Relaxed structures: I4/mmm Ca2ZnN2(001) on P4/ncc Sr3SiO5(100)

6 cells of Ca2ZnN2(001) on 1 of Sr3SiO5(100), with [010] along [010]; the film is strained by +0.9% and −3.1% in the plane and +0.5% along its normal. The learned potential PET-MAD placed the film on the substrate, for up to three pairs of terminations. DFT then relaxed up to 6 Å on each side of the interface, with the rest of the substrate held and the rest of the film rigid, and the same atoms of each slab alone.

The interface (48 Ca, 48 N, 60 O, 12 Si, 36 Sr and 24 Zn atoms), relaxed in r2SCAN+rVV10:
228
Lattice="6.9025 0 0 0 10.7872 0 0 0 60.48" pbc="T T F"
Sr 4.729 2.333 7.835
Sr 2.176 7.723 7.835
O 2.032 5.177 8.192
O 4.874 10.574 8.194
O 2.456 0.977 8.275
O 4.451 6.366 8.272
Si 3.523 0.036 9.07
O 6.629 2.451 9.084
Si 3.382 5.429 9.07
O 0.276 7.843 9.082
Sr 6.69 5.361 9.163
Sr 0.217 10.761 9.163
O 4.118 4.04 9.518
O 2.786 9.432 9.513
Sr 2.041 2.693 10.207
Sr 4.866 8.086 10.202
O 3.978 0.961 10.347
O 2.927 6.358 10.344
Sr 5.478 2.701 11.255
Sr 1.428 8.096 11.254
O 0.696 4.364 11.416
O 6.21 9.758 11.414
O 1.068 0.925 11.696
O 5.834 6.317 11.695
Si 0.01 5.377 12.488
Si 6.894 10.771 12.488
Sr 3.45 0.064 12.57
O 3.414 3.016 12.554
Sr 3.454 5.458 12.568
O 3.488 8.409 12.555
O 5.826 0.995 13.221
O 1.076 6.388 13.221
O 6.178 4.399 13.572
O 0.725 9.792 13.572
Sr 1.28 2.697 13.776
Sr 5.623 8.09 13.776
Sr 4.731 2.697 14.668
Sr 2.172 8.09 14.668
O 2.726 0.995 14.871
O 4.176 6.388 14.871
O 2.375 4.399 15.223
O 4.527 9.792 15.223
Si 3.451 0 15.947
O 0 2.415 15.947
Sr 0 5.318 15.947
Si 3.451 5.394 15.947
O 0 7.809 15.947
Sr 0 10.712 15.947
O 4.527 4.399 16.672
O 2.375 9.792 16.672
O 4.176 0.995 17.024
O 2.726 6.388 17.024
Sr 2.172 2.697 17.227
Sr 4.731 8.09 17.227
Sr 5.623 2.697 18.119
Sr 1.28 8.09 18.119
O 0.725 4.399 18.323
O 6.178 9.792 18.323
O 1.076 0.995 18.674
O 5.826 6.388 18.674
Si 0 0 19.399
Sr 3.451 0.075 19.399
O 3.451 2.979 19.399
Si 0 5.394 19.399
Sr 3.451 5.469 19.399
O 3.451 8.372 19.399
O 5.826 0.995 20.123
O 1.076 6.388 20.123
O 6.178 4.399 20.475
O 0.725 9.792 20.475
Sr 1.28 2.697 20.678
Sr 5.623 8.09 20.678
Sr 4.731 2.697 21.57
Sr 2.172 8.09 21.57
O 2.726 0.995 21.774
O 4.176 6.388 21.774
O 2.375 4.399 22.125
O 4.527 9.792 22.125
Si 3.446 5.399 22.842
O 0.029 7.848 22.757
Sr 6.9 10.68 22.774
Si 3.438 10.783 22.85
O 6.861 2.353 22.869
Sr 0.019 5.358 22.935
O 4.544 4.492 23.642
O 2.345 9.816 23.573
O 2.653 6.383 23.882
O 4.09 0.963 23.977
Sr 4.893 8.134 24.064
Sr 2.042 2.608 24.16
Sr 1.42 8.162 25.077
O 6.339 9.905 25.099
Sr 5.498 2.523 25.159
O 0.407 4.13 25.408
O 6.445 6.646 25.392
O 1.014 1.125 26.019
O 3.365 3.075 26.148
Sr 3.549 5.495 26.062
O 3.733 8.274 26.206
Si 0.007 5.397 26.338
Sr 3.333 10.69 26.352
Si 6.865 10.716 26.429
O 5.564 0.617 27.155
O 1.346 5.712 27.227
O 5.625 5.217 27.326
O 0.791 9.559 27.259
Sr 5.735 7.886 27.477
Sr 1.585 3.079 27.577
Ca 4.998 1.638 29.351
Ca 4.975 5.182 29.547
Ca 1.444 9.09 29.475
Ca 1.457 5.62 29.578
N 3.113 3.531 29.775
N 6.567 7.276 29.848
N 3.184 0.013 29.892
N 6.702 3.488 29.902
N 3.205 7.224 29.966
Ca 4.839 9.047 30.118
N 6.623 10.748 30.121
Ca 1.434 1.673 30.197
Zn 3.203 3.602 31.625
Zn 3.204 0.005 31.741
Zn 6.619 3.572 31.727
Zn 6.636 7.194 31.686
Zn 3.176 7.147 31.779
Zn 6.611 10.745 31.909
N 3.183 3.578 33.468
N 6.634 7.172 33.513
N 6.631 3.578 33.56
N 3.181 7.166 33.607
N 3.186 10.768 33.551
N 6.634 10.77 33.703
Ca 1.455 1.794 33.837
Ca 4.91 1.795 33.771
Ca 1.456 5.369 33.765
Ca 4.906 5.376 33.769
Ca 1.46 8.959 33.783
Ca 4.907 8.954 33.844
Ca 3.183 3.576 35.983
Ca 6.634 3.576 35.983
Ca 3.183 7.172 35.983
Ca 6.634 7.172 35.983
Ca 3.183 10.768 35.983
Ca 6.634 10.768 35.983
N 1.457 1.779 36.203
N 4.908 1.779 36.203
N 1.457 5.374 36.203
N 4.908 5.374 36.203
N 1.457 8.97 36.203
N 4.908 8.97 36.203
Zn 1.457 1.778 38.031
Zn 4.909 1.778 38.031
Zn 1.457 5.374 38.031
Zn 4.909 5.374 38.031
Zn 1.457 8.97 38.031
Zn 4.909 8.97 38.031
N 1.457 1.779 39.859
N 4.908 1.779 39.859
N 1.457 5.374 39.859
N 4.908 5.374 39.859
N 1.457 8.97 39.859
N 4.908 8.97 39.859
Ca 3.183 3.576 40.079
Ca 6.634 3.576 40.079
Ca 3.183 7.172 40.079
Ca 6.634 7.172 40.079
Ca 3.183 10.768 40.079
Ca 6.634 10.768 40.079
Ca 1.457 1.779 42.279
Ca 4.908 1.779 42.279
Ca 1.457 5.374 42.279
Ca 4.908 5.374 42.279
Ca 1.457 8.97 42.279
Ca 4.908 8.97 42.279
N 3.183 3.577 42.499
N 6.634 3.577 42.499
N 3.183 7.172 42.499
N 6.634 7.172 42.499
N 3.183 10.768 42.499
N 6.634 10.768 42.499
Zn 3.183 3.576 44.327
Zn 6.634 3.576 44.327
Zn 3.183 7.172 44.327
Zn 6.634 7.172 44.327
Zn 3.183 10.768 44.327
Zn 6.634 10.768 44.327
N 3.182 3.576 46.155
N 6.634 3.576 46.155
N 3.182 7.172 46.155
N 6.634 7.172 46.155
N 3.182 10.768 46.155
N 6.634 10.768 46.155
Ca 1.457 1.779 46.375
Ca 4.908 1.779 46.375
Ca 1.457 5.374 46.375
Ca 4.908 5.374 46.375
Ca 1.457 8.97 46.375
Ca 4.908 8.97 46.375
Ca 3.183 3.575 48.552
Ca 6.634 3.575 48.552
Ca 3.183 7.171 48.552
Ca 6.634 7.171 48.552
Ca 3.183 10.767 48.552
Ca 6.634 10.767 48.552
N 1.459 1.777 48.761
N 4.91 1.777 48.761
N 1.459 5.373 48.761
N 4.91 5.373 48.761
N 1.459 8.968 48.761
N 4.91 8.968 48.761
Zn 1.457 1.78 50.58
Zn 4.909 1.78 50.58
Zn 1.457 5.375 50.58
Zn 4.909 5.375 50.58
Zn 1.457 8.971 50.58
Zn 4.909 8.971 50.58
N 1.453 1.78 52.407
N 4.905 1.78 52.407
N 1.453 5.376 52.407
N 4.905 5.376 52.407
N 1.453 8.971 52.407
N 4.905 8.971 52.407
Ca 3.183 3.577 52.663
Ca 6.634 3.577 52.663
Ca 3.183 7.173 52.663
Ca 6.634 7.173 52.663
Ca 3.183 10.769 52.663
Ca 6.634 10.769 52.663

The strained slab of I4/mmm Ca2ZnN2(001) alone (48 Ca, 48 N and 24 Zn atoms), relaxed in r2SCAN+rVV10:
120
Lattice="6.9025 0 0 0 10.7872 0 0 0 36" pbc="T T F"
Ca 1.456 1.778 6.529
Ca 4.907 1.778 6.529
Ca 1.456 5.373 6.529
Ca 4.907 5.374 6.529
Ca 1.456 8.969 6.529
Ca 4.907 8.969 6.529
N 3.18 3.576 6.756
N 6.631 3.576 6.755
N 3.18 7.172 6.755
N 6.631 7.172 6.755
N 3.18 10.768 6.756
N 6.631 10.768 6.755
Zn 3.184 3.576 8.582
Zn 6.636 3.576 8.582
Zn 3.184 7.172 8.582
Zn 6.636 7.172 8.582
Zn 3.184 10.767 8.582
Zn 6.636 10.767 8.582
N 3.188 3.575 10.404
N 6.639 3.575 10.404
N 3.188 7.171 10.404
N 6.639 7.171 10.404
N 3.188 10.767 10.404
N 6.639 10.767 10.404
Ca 1.461 1.778 10.625
Ca 4.913 1.778 10.625
Ca 1.461 5.373 10.625
Ca 4.912 5.373 10.625
Ca 1.461 8.969 10.625
Ca 4.913 8.969 10.625
Ca 3.188 3.576 12.804
Ca 6.639 3.576 12.804
Ca 3.188 7.172 12.804
Ca 6.639 7.172 12.804
Ca 3.188 10.767 12.804
Ca 6.639 10.767 12.804
N 1.462 1.778 13.025
N 4.913 1.778 13.025
N 1.462 5.374 13.025
N 4.913 5.374 13.025
N 1.462 8.97 13.025
N 4.913 8.97 13.025
Zn 1.462 1.778 14.853
Zn 4.913 1.778 14.853
Zn 1.462 5.373 14.853
Zn 4.913 5.373 14.853
Zn 1.462 8.969 14.853
Zn 4.913 8.969 14.853
N 1.462 1.778 16.681
N 4.913 1.778 16.681
N 1.462 5.374 16.681
N 4.913 5.374 16.681
N 1.462 8.969 16.681
N 4.913 8.969 16.681
Ca 3.187 3.576 16.901
Ca 6.639 3.576 16.901
Ca 3.187 7.172 16.901
Ca 6.639 7.172 16.901
Ca 3.187 10.767 16.901
Ca 6.639 10.767 16.901
Ca 1.462 1.778 19.1
Ca 4.913 1.778 19.1
Ca 1.462 5.374 19.1
Ca 4.913 5.374 19.1
Ca 1.462 8.969 19.1
Ca 4.913 8.969 19.1
N 3.188 3.576 19.321
N 6.639 3.576 19.321
N 3.188 7.172 19.321
N 6.639 7.172 19.321
N 3.188 10.767 19.321
N 6.639 10.767 19.321
Zn 3.188 3.576 21.149
Zn 6.639 3.576 21.149
Zn 3.188 7.171 21.149
Zn 6.639 7.171 21.149
Zn 3.188 10.767 21.149
Zn 6.639 10.767 21.149
N 3.187 3.576 22.977
N 6.638 3.576 22.977
N 3.187 7.172 22.977
N 6.638 7.172 22.977
N 3.187 10.767 22.977
N 6.638 10.767 22.977
Ca 1.462 1.778 23.197
Ca 4.913 1.778 23.197
Ca 1.462 5.374 23.197
Ca 4.913 5.374 23.197
Ca 1.462 8.969 23.197
Ca 4.913 8.969 23.197
Ca 3.188 3.575 25.373
Ca 6.639 3.575 25.373
Ca 3.188 7.171 25.373
Ca 6.639 7.171 25.373
Ca 3.188 10.766 25.373
Ca 6.639 10.766 25.373
N 1.464 1.776 25.582
N 4.915 1.776 25.582
N 1.464 5.372 25.582
N 4.915 5.372 25.582
N 1.464 8.968 25.582
N 4.915 8.968 25.582
Zn 1.462 1.779 27.402
Zn 4.914 1.779 27.402
Zn 1.462 5.375 27.402
Zn 4.914 5.375 27.402
Zn 1.462 8.97 27.402
Zn 4.914 8.97 27.402
N 1.458 1.779 29.229
N 4.91 1.779 29.229
N 1.458 5.375 29.229
N 4.91 5.375 29.229
N 1.458 8.971 29.229
N 4.91 8.971 29.229
Ca 3.187 3.576 29.484
Ca 6.639 3.576 29.484
Ca 3.187 7.172 29.484
Ca 6.639 7.172 29.484
Ca 3.187 10.768 29.484
Ca 6.639 10.768 29.484

The interface (48 Ca, 48 N, 60 O, 12 Si, 36 Sr and 24 Zn atoms), relaxed in r2SCAN+rVV10:
228
Lattice="6.9025 0 0 0 10.7872 0 0 0 60.48" pbc="T T F"
Sr 1.379 2.728 7.439
Sr 2.301 7.944 8.201
O 2.42 0.86 8.315
O 4.374 6.329 8.418
O 2.122 4.748 8.477
O 4.688 10.012 8.539
O 0.049 2.483 9.188
Si 3.477 0.022 9.253
Si 3.386 5.408 9.313
O 0.256 7.854 9.264
Sr 6.663 5.446 9.449
Sr 0.043 10.716 9.406
O 2.541 9.627 9.948
O 4.21 4.302 10.157
O 4.049 0.985 10.44
O 2.734 6.494 10.368
Sr 4.805 8.144 10.399
Sr 2.24 2.716 10.607
Sr 5.567 2.67 11.324
Sr 1.348 8.122 11.503
O 0.727 4.368 11.637
O 6.169 9.777 11.643
O 1.052 0.953 11.912
O 5.871 6.356 11.891
Sr 3.472 0.047 12.722
Si 0.015 5.379 12.698
Sr 3.483 5.466 12.661
O 3.49 8.368 12.739
Si 6.893 10.784 12.705
O 3.437 2.964 12.767
O 5.826 0.995 13.422
O 1.076 6.388 13.422
O 6.178 4.399 13.773
O 0.725 9.792 13.773
Sr 1.28 2.697 13.977
Sr 5.623 8.09 13.977
Sr 4.731 2.697 14.869
Sr 2.172 8.09 14.869
O 2.726 0.995 15.072
O 4.176 6.388 15.072
O 2.375 4.399 15.424
O 4.527 9.792 15.424
Si 3.451 0 16.148
O 0 2.415 16.148
Sr 0 5.318 16.148
Si 3.451 5.394 16.148
O 0 7.809 16.148
Sr 0 10.712 16.148
O 4.527 4.399 16.873
O 2.375 9.792 16.873
O 4.176 0.995 17.224
O 2.726 6.388 17.224
Sr 2.172 2.697 17.428
Sr 4.731 8.09 17.428
Sr 5.623 2.697 18.32
Sr 1.28 8.09 18.32
O 0.725 4.399 18.523
O 6.178 9.792 18.523
O 1.076 0.995 18.875
O 5.826 6.388 18.875
Si 0 0 19.6
Sr 3.451 0.075 19.6
O 3.451 2.979 19.6
Si 0 5.394 19.6
Sr 3.451 5.469 19.6
O 3.451 8.372 19.6
O 5.826 0.995 20.324
O 1.076 6.388 20.324
O 6.178 4.399 20.676
O 0.725 9.792 20.676
Sr 1.28 2.697 20.879
Sr 5.623 8.09 20.879
Sr 4.731 2.697 21.771
Sr 2.172 8.09 21.771
O 2.726 0.995 21.975
O 4.176 6.388 21.975
O 2.375 4.399 22.326
O 4.527 9.792 22.326
O 0.003 2.399 23.031
Si 3.455 5.382 23.036
O 0.036 7.851 22.994
Si 3.441 10.781 23.042
Sr 0.011 5.367 23.101
Sr 0.051 10.676 23.051
O 4.561 4.449 23.785
O 2.394 9.774 23.799
O 2.673 6.343 24.116
O 4.117 0.968 24.155
Sr 4.818 8.09 24.25
Sr 2.097 2.725 24.498
Sr 5.656 2.55 25.106
Sr 1.365 8.096 25.299
O 6.243 9.697 25.436
O 6.236 6.593 25.601
O 0.968 0.979 25.743
O 0.424 4.201 25.728
O 3.58 3.115 26.397
Sr 3.404 5.536 26.363
Sr 3.32 10.743 26.388
O 3.681 8.296 26.46
Si 6.868 10.759 26.529
Si 6.843 5.454 26.616
O 5.616 0.794 27.194
O 1.192 6.147 27.409
O 0.828 9.792 27.545
Sr 5.768 8.021 27.592
O 5.587 5.252 27.696
Sr 4.878 2.947 28.236
Ca 1.407 5.757 29.723
Ca 1.403 9.319 29.763
Ca 1.437 2.044 29.951
Ca 4.944 5.656 30.052
N 3.268 3.76 30.205
N 6.542 7.532 30.174
N 3.155 0.297 30.343
N 3.158 7.444 30.334
Ca 4.817 9.332 30.339
N 6.613 3.764 30.362
N 6.62 0.248 30.5
Ca 4.928 1.897 30.853
Zn 3.099 3.905 32.041
Zn 6.654 7.479 32.022
Zn 3.115 7.418 32.147
Zn 2.977 0.194 32.164
Zn 6.722 3.878 32.17
Zn 6.775 0.164 32.285
N 3.168 3.847 33.878
N 6.629 7.437 33.864
N 3.161 0.24 33.973
N 6.627 3.845 33.994
N 3.167 7.432 33.988
N 6.631 0.241 34.082
Ca 4.897 5.646 34.145
Ca 4.9 2.047 34.247
Ca 1.445 2.058 34.193
Ca 1.446 5.652 34.169
Ca 1.449 9.197 34.211
Ca 4.893 9.224 34.189
Ca 3.171 0.244 36.379
Ca 6.623 0.244 36.379
Ca 3.171 3.84 36.379
Ca 6.623 3.84 36.379
Ca 3.171 7.436 36.379
Ca 6.623 7.436 36.379
N 1.446 2.042 36.599
N 4.897 2.042 36.599
N 1.446 5.638 36.599
N 4.897 5.638 36.599
N 1.446 9.233 36.599
N 4.897 9.233 36.599
Zn 1.446 2.042 38.427
Zn 4.897 2.042 38.427
Zn 1.446 5.637 38.427
Zn 4.897 5.637 38.427
Zn 1.446 9.233 38.427
Zn 4.897 9.233 38.427
N 1.446 2.042 40.255
N 4.897 2.042 40.255
N 1.446 5.638 40.255
N 4.897 5.638 40.255
N 1.446 9.233 40.255
N 4.897 9.233 40.255
Ca 3.171 0.244 40.475
Ca 6.623 0.244 40.475
Ca 3.171 3.84 40.475
Ca 6.623 3.84 40.475
Ca 3.171 7.436 40.475
Ca 6.623 7.436 40.475
Ca 1.446 2.042 42.675
Ca 4.897 2.042 42.675
Ca 1.446 5.638 42.675
Ca 4.897 5.638 42.675
Ca 1.446 9.233 42.675
Ca 4.897 9.233 42.675
N 3.172 0.244 42.895
N 6.623 0.244 42.895
N 3.172 3.84 42.895
N 6.623 3.84 42.895
N 3.172 7.436 42.895
N 6.623 7.436 42.895
Zn 3.172 0.244 44.723
Zn 6.623 0.244 44.723
Zn 3.172 3.84 44.723
Zn 6.623 3.84 44.723
Zn 3.172 7.435 44.723
Zn 6.623 7.435 44.723
N 3.171 0.244 46.551
N 6.623 0.244 46.551
N 3.171 3.84 46.551
N 6.623 3.84 46.551
N 3.171 7.436 46.551
N 6.623 7.436 46.551
Ca 1.446 2.042 46.771
Ca 4.897 2.042 46.771
Ca 1.446 5.638 46.771
Ca 4.897 5.638 46.771
Ca 1.446 9.233 46.771
Ca 4.897 9.233 46.771
Ca 3.172 0.243 48.948
Ca 6.623 0.243 48.948
Ca 3.172 3.839 48.948
Ca 6.623 3.839 48.948
Ca 3.172 7.434 48.948
Ca 6.623 7.434 48.948
N 1.448 2.04 49.157
N 4.899 2.04 49.157
N 1.448 5.636 49.157
N 4.899 5.636 49.157
N 1.448 9.232 49.157
N 4.899 9.232 49.157
Zn 1.446 2.043 50.976
Zn 4.898 2.043 50.976
Zn 1.446 5.639 50.976
Zn 4.898 5.639 50.976
Zn 1.446 9.234 50.976
Zn 4.898 9.234 50.976
N 1.442 2.043 52.803
N 4.894 2.043 52.803
N 1.442 5.639 52.803
N 4.894 5.639 52.803
N 1.442 9.235 52.803
N 4.894 9.235 52.803
Ca 3.171 0.245 53.059
Ca 6.623 0.245 53.059
Ca 3.171 3.84 53.059
Ca 6.623 3.84 53.059
Ca 3.171 7.436 53.059
Ca 6.623 7.436 53.059

The interface (48 Ca, 48 N, 60 O, 12 Si, 36 Sr and 24 Zn atoms), relaxed in r2SCAN+rVV10:
228
Lattice="6.9025 0 0 0 10.7872 0 0 0 60.48" pbc="T T F"
Sr 1.399 2.707 7.298
Sr 5.506 8.101 7.302
O 2.458 0.873 8.195
O 4.458 6.255 8.197
O 2.205 4.609 8.378
O 4.707 10.009 8.379
Si 3.485 0.018 9.142
O 0.094 2.494 9.075
Si 3.422 5.409 9.142
O 6.808 7.885 9.078
Sr 6.742 5.369 9.388
Sr 0.162 10.765 9.387
O 4.326 4.336 9.987
O 2.573 9.728 9.974
O 4.144 1.005 10.268
O 2.759 6.401 10.261
Sr 2.308 2.75 10.449
Sr 4.598 8.144 10.45
Sr 5.596 2.673 11.211
Sr 1.31 8.068 11.209
O 0.75 4.361 11.539
O 6.154 9.755 11.538
O 1.023 0.96 11.77
O 5.879 6.353 11.771
Sr 3.433 0.053 12.558
O 3.442 2.951 12.632
Si 0.019 5.38 12.587
Sr 3.47 5.446 12.554
O 3.46 8.347 12.631
Si 6.884 10.774 12.587
O 5.826 0.995 13.3
O 1.076 6.388 13.3
O 6.178 4.399 13.651
O 0.725 9.792 13.651
Sr 1.28 2.697 13.855
Sr 5.623 8.09 13.855
Sr 4.731 2.697 14.747
Sr 2.172 8.09 14.747
O 2.726 0.995 14.95
O 4.176 6.388 14.95
O 2.375 4.399 15.302
O 4.527 9.792 15.302
Si 3.451 0 16.026
O 0 2.415 16.026
Sr 0 5.318 16.026
Si 3.451 5.394 16.026
O 0 7.809 16.026
Sr 0 10.712 16.026
O 4.527 4.399 16.751
O 2.375 9.792 16.751
O 4.176 0.995 17.103
O 2.726 6.388 17.103
Sr 2.172 2.697 17.306
Sr 4.731 8.09 17.306
Sr 5.623 2.697 18.198
Sr 1.28 8.09 18.198
O 0.725 4.399 18.402
O 6.178 9.792 18.402
O 1.076 0.995 18.753
O 5.826 6.388 18.753
Si 0 0 19.478
Sr 3.451 0.075 19.478
O 3.451 2.979 19.478
Si 0 5.394 19.478
Sr 3.451 5.469 19.478
O 3.451 8.372 19.478
O 5.826 0.995 20.203
O 1.076 6.388 20.203
O 6.178 4.399 20.554
O 0.725 9.792 20.554
Sr 1.28 2.697 20.757
Sr 5.623 8.09 20.757
Sr 4.731 2.697 21.649
Sr 2.172 8.09 21.649
O 2.726 0.995 21.853
O 4.176 6.388 21.853
O 2.375 4.399 22.204
O 4.527 9.792 22.204
Si 3.443 0.004 22.91
O 0.031 2.388 22.942
Si 3.445 5.396 22.914
O 0.015 7.861 22.881
Sr 0.046 10.691 22.862
Sr 0.004 5.356 23.013
O 4.528 4.452 23.712
O 2.378 9.819 23.671
O 4.131 1.008 24.001
O 2.682 6.374 23.986
Sr 4.831 8.16 24.261
Sr 2.135 2.738 24.452
Sr 5.746 2.501 25.002
Sr 1.214 8.113 25.049
O 6.265 9.917 25.243
O 0.483 4.2 25.544
O 6.247 6.521 25.506
O 1.082 0.995 25.915
Sr 3.775 5.542 26.105
Sr 3.448 0.025 26.193
O 3.422 8.399 26.269
O 3.702 3.106 26.372
Si 0.099 5.457 26.501
Si 6.892 10.729 26.527
O 1.475 6.049 27.191
O 5.657 0.74 27.27
O 0.687 9.687 27.592
O 5.889 5.109 27.67
Sr 5.06 2.931 28.127
Sr 2.241 7.994 28.19
Ca 6.109 9.63 29.637
Ca 5.893 5.874 29.879
Ca 2.361 5.588 30.131
Ca 2.372 2.148 30.173
N 4.016 7.546 30.296
N 4.15 3.902 30.381
N 0.72 7.649 30.389
N 4.198 0.462 30.491
N 0.761 0.43 30.629
N 0.695 3.933 30.553
Ca 2.504 9.518 30.641
Ca 5.972 2.137 30.747
Zn 4.208 7.543 32.135
Zn 4.137 4.022 32.218
Zn 0.655 7.597 32.212
Zn 4.203 0.416 32.32
Zn 0.735 0.382 32.424
Zn 0.74 4.034 32.355
N 4.188 4.011 34.048
N 4.194 7.603 33.994
N 4.19 0.41 34.131
N 0.731 7.604 34.06
N 0.734 0.407 34.216
N 0.736 4.016 34.17
Ca 2.461 2.217 34.328
Ca 2.459 5.828 34.294
Ca 5.908 5.814 34.288
Ca 5.905 9.377 34.292
Ca 5.911 2.223 34.386
Ca 2.463 9.371 34.351
Ca 0.735 0.412 36.514
Ca 4.186 0.412 36.514
Ca 0.735 4.007 36.514
Ca 4.186 4.007 36.514
Ca 0.735 7.603 36.514
Ca 4.186 7.603 36.514
N 2.46 2.21 36.735
N 5.912 2.21 36.735
N 2.46 5.805 36.735
N 5.912 5.805 36.735
N 2.46 9.401 36.735
N 5.912 9.401 36.735
Zn 2.46 2.209 38.563
Zn 5.912 2.209 38.563
Zn 2.46 5.805 38.563
Zn 5.912 5.805 38.563
Zn 2.46 9.401 38.563
Zn 5.912 9.401 38.563
N 2.46 2.21 40.391
N 5.911 2.21 40.391
N 2.46 5.805 40.391
N 5.911 5.805 40.391
N 2.46 9.401 40.391
N 5.911 9.401 40.391
Ca 0.735 0.412 40.611
Ca 4.186 0.412 40.611
Ca 0.735 4.007 40.611
Ca 4.186 4.007 40.611
Ca 0.735 7.603 40.611
Ca 4.186 7.603 40.611
Ca 2.46 2.21 42.81
Ca 5.912 2.21 42.81
Ca 2.46 5.805 42.81
Ca 5.912 5.805 42.81
Ca 2.46 9.401 42.81
Ca 5.912 9.401 42.81
N 0.735 0.412 43.031
N 4.186 0.412 43.031
N 0.735 4.008 43.031
N 4.186 4.008 43.031
N 0.735 7.603 43.031
N 4.186 7.603 43.031
Zn 0.735 0.412 44.859
Zn 4.186 0.412 44.859
Zn 0.735 4.007 44.859
Zn 4.186 4.007 44.859
Zn 0.735 7.603 44.859
Zn 4.186 7.603 44.859
N 0.734 0.412 46.687
N 4.186 0.412 46.687
N 0.734 4.007 46.687
N 4.186 4.007 46.687
N 0.734 7.603 46.687
N 4.186 7.603 46.687
Ca 2.46 2.21 46.907
Ca 5.911 2.21 46.907
Ca 2.46 5.805 46.907
Ca 5.911 5.805 46.907
Ca 2.46 9.401 46.907
Ca 5.911 9.401 46.907
Ca 0.735 0.411 49.083
Ca 4.186 0.411 49.083
Ca 0.735 4.006 49.083
Ca 4.186 4.006 49.083
Ca 0.735 7.602 49.083
Ca 4.186 7.602 49.083
N 2.462 2.208 49.292
N 5.913 2.208 49.292
N 2.462 5.804 49.292
N 5.913 5.804 49.292
N 2.462 9.399 49.292
N 5.913 9.399 49.292
Zn 2.461 2.211 51.112
Zn 5.912 2.211 51.112
Zn 2.461 5.806 51.112
Zn 5.912 5.806 51.112
Zn 2.461 9.402 51.112
Zn 5.912 9.402 51.112
N 2.457 2.211 52.939
N 5.908 2.211 52.939
N 2.457 5.807 52.939
N 5.908 5.807 52.939
N 2.457 9.402 52.939
N 5.908 9.402 52.939
Ca 0.735 0.412 53.194
Ca 4.186 0.412 53.194
Ca 0.735 4.008 53.194
Ca 4.186 4.008 53.194
Ca 0.735 7.604 53.194
Ca 4.186 7.604 53.194
